Relaxed point defects in LaNiAl4 (Cmcm)

Each is one defect in a periodic cell, named by the atoms that it adds and removes. Nearby atoms may have rearranged, and its site needn't be the most stable one. Unless it was free, the lattice is the bulk crystal's, which may come from another functional.

One interstitial H atom (Al16HLa4Ni4), relaxed in r2SCAN with the lattice free:
25
Lattice="0.0025 0.0155 -13.4132 -4.1358 0.0213 -20.119 6.2058 7.957 40.2291" pbc="T T T"
Al -2.148 1.314 -18.451
La -2.113 1.81 -15.086
Al -2.093 1.334 -11.747
Al -0.051 0.014 -10.055
La -2.123 1.831 -8.384
Al -0.051 0.037 -6.673
Al -0.038 3.119 -6.34
Al -0.034 3.129 -3.732
Al -0.047 0.216 -3.443
Ni -0.057 4.417 -1.681
Al -0.057 3.128 0.368
Ni 2.018 3.586 1.662
Al -0.061 3.083 2.983
Al 2.018 4.733 3.759
Ni -0.039 4.399 5.024
Al 2.019 4.945 6.35
Ni 2.023 3.624 8.389
Al 2.023 4.898 10.447
Al 2.022 4.888 13.051
La 4.067 6.173 15.148
H 2.021 6.403 16.359
Al 4.155 6.697 18.514
La 4.115 6.157 21.857
Al 4.027 6.678 25.223
Al 6.158 7.944 26.851
